Relaxed structures from a DFT study of a free-standing (001) film of 6 cation layers cut from non-polar orthorhombic (Pbcn) HfO2; indexed on a 4.9 × 5.7 × 5.2 Å cell, bare

They can include metastable forms, forms that only their symmetry keeps from distorting, and reference structures, such as a clean host or a free molecule. Many lattices were held, and may come from another functional. Learned potentials proposed many of the starting structures, and made any amorphous part.

A film (12 Hf and 24 O atoms), relaxed in r2SCAN+rVV10:
36
Lattice="4.8995 0 0 0 5.7082 0 0 0 28.7" pbc="T T F"
O 3.749 2.472 7.004
O 3.597 5.327 7.007
Hf 4.704 1.004 7.871
Hf 2.643 3.857 7.871
O 1.398 2.222 8.641
O 1.048 5.076 8.64
O 3.828 0.729 9.627
O 3.521 3.582 9.626
Hf 2.377 1.91 10.431
Hf 0.072 4.764 10.43
O 1.119 0.638 11.359
O 1.33 3.493 11.358
O 3.532 2.271 12.148
O 3.815 5.125 12.147
Hf 4.865 1.049 13.059
Hf 2.483 3.904 13.06
O 1.329 2.282 13.949
O 1.119 5.136 13.949
O 3.78 0.602 14.751
O 3.569 3.455 14.751
Hf 2.415 1.834 15.64
Hf 0.033 4.688 15.641
O 1.083 0.612 16.553
O 1.366 3.467 16.552
O 3.568 2.244 17.341
O 3.78 5.099 17.341
Hf 4.826 0.973 18.27
Hf 2.522 3.827 18.269
O 1.377 2.156 19.074
O 1.07 5.009 19.073
O 3.85 0.661 20.06
O 3.5 3.515 20.059
Hf 2.255 1.881 20.829
Hf 0.194 4.733 20.829
O 1.301 0.412 21.693
O 1.151 3.267 21.696

A film (12 Hf and 24 O atoms), relaxed in r2SCAN+rVV10:
36
Lattice="4.8995 0 0 0 5.7082 0 0 0 28.7" pbc="T T F"
O 3.86 1.486 6.99
O 3.491 4.341 6.986
Hf 2.633 0.178 7.821
Hf 4.716 3.033 7.821
O 1.488 1.906 8.546
O 0.963 4.759 8.548
O 3.426 0.366 9.634
O 3.922 3.221 9.634
Hf 2.38 2.034 10.401
Hf 0.068 4.888 10.402
O 1.021 0.766 11.294
O 1.427 3.62 11.295
O 3.474 2.201 12.192
O 3.873 5.055 12.192
Hf 4.853 1.029 13.083
Hf 2.495 3.883 13.083
O 1.309 2.283 13.96
O 1.139 5.137 13.96
O 3.773 0.57 14.776
O 3.576 3.424 14.775
Hf 2.407 1.809 15.651
Hf 0.042 4.663 15.651
O 1.082 0.586 16.569
O 1.368 3.441 16.568
O 3.556 2.199 17.358
O 3.791 5.053 17.357
Hf 4.823 0.937 18.287
Hf 2.525 3.791 18.286
O 1.372 2.123 19.091
O 1.076 4.976 19.09
O 3.846 0.619 20.075
O 3.504 3.473 20.074
Hf 2.253 1.841 20.844
Hf 0.197 4.694 20.844
O 1.295 0.377 21.71
O 1.157 3.232 21.714
